Relaxed structures: NaTiSSe

Biaxial strain was applied to NaTiSSe in the (001) plane. Positive strain is tensile. Indices refer to the conventional cell of the ordered crystal (Pmm2). On the tetragonal axes of the simpler crystal in which S and Se aren't told apart, (001) is of the type {001}. The atoms and the rest of the lattice relaxed, so that the only stress is the imposed one.

NaTiSSe (Pmm2), +1% biaxial strain in the (001) plane, spin-polarized, relaxed in LDA (VASP):
{"group": "Pmm2", "cell": {"a": 3.915, "b": 3.96, "c": 6.421}, "sites": [["Na", "1d", 0.5, 0.5, 0.522], ["S", "1c", 0.5, 0, 0.8033], ["Se", "1b", 0, 0.5, 0.211], ["Ti", "1a", 0, 0, 0.9936]]}

NaTiSSe (Pmm2), +2% biaxial strain in the (001) plane, spin-polarized, relaxed in LDA (VASP):
{"group": "Pmm2", "cell": {"a": 3.953, "b": 3.999, "c": 6.347}, "sites": [["Na", "1d", 0.5, 0.5, 0.5222], ["S", "1c", 0.5, 0, 0.8043], ["Se", "1b", 0, 0.5, 0.2099], ["Ti", "1a", 0, 0, 0.9935]]}

NaTiSSe (Pmm2), +3% biaxial strain in the (001) plane, spin-polarized, relaxed in LDA (VASP):
{"group": "Pmm2", "cell": {"a": 3.992, "b": 4.038, "c": 6.271}, "sites": [["Na", "1d", 0.5, 0.5, 0.5224], ["S", "1c", 0.5, 0, 0.8053], ["Se", "1b", 0, 0.5, 0.2088], ["Ti", "1a", 0, 0, 0.9934]]}

NaTiSSe (Pmm2), +3% biaxial strain in the (001) plane, other dimensions held, spin-polarized, relaxed in LDA (VASP):
{"group": "Pmm2", "cell": {"a": 3.992, "b": 4.038, "c": 6.494}, "sites": [["Na", "1d", 0.5, 0.5, 0.5221], ["S", "1c", 0.5, 0, 0.8082], ["Se", "1b", 0, 0.5, 0.2057], ["Ti", "1a", 0, 0, 0.9939]]}
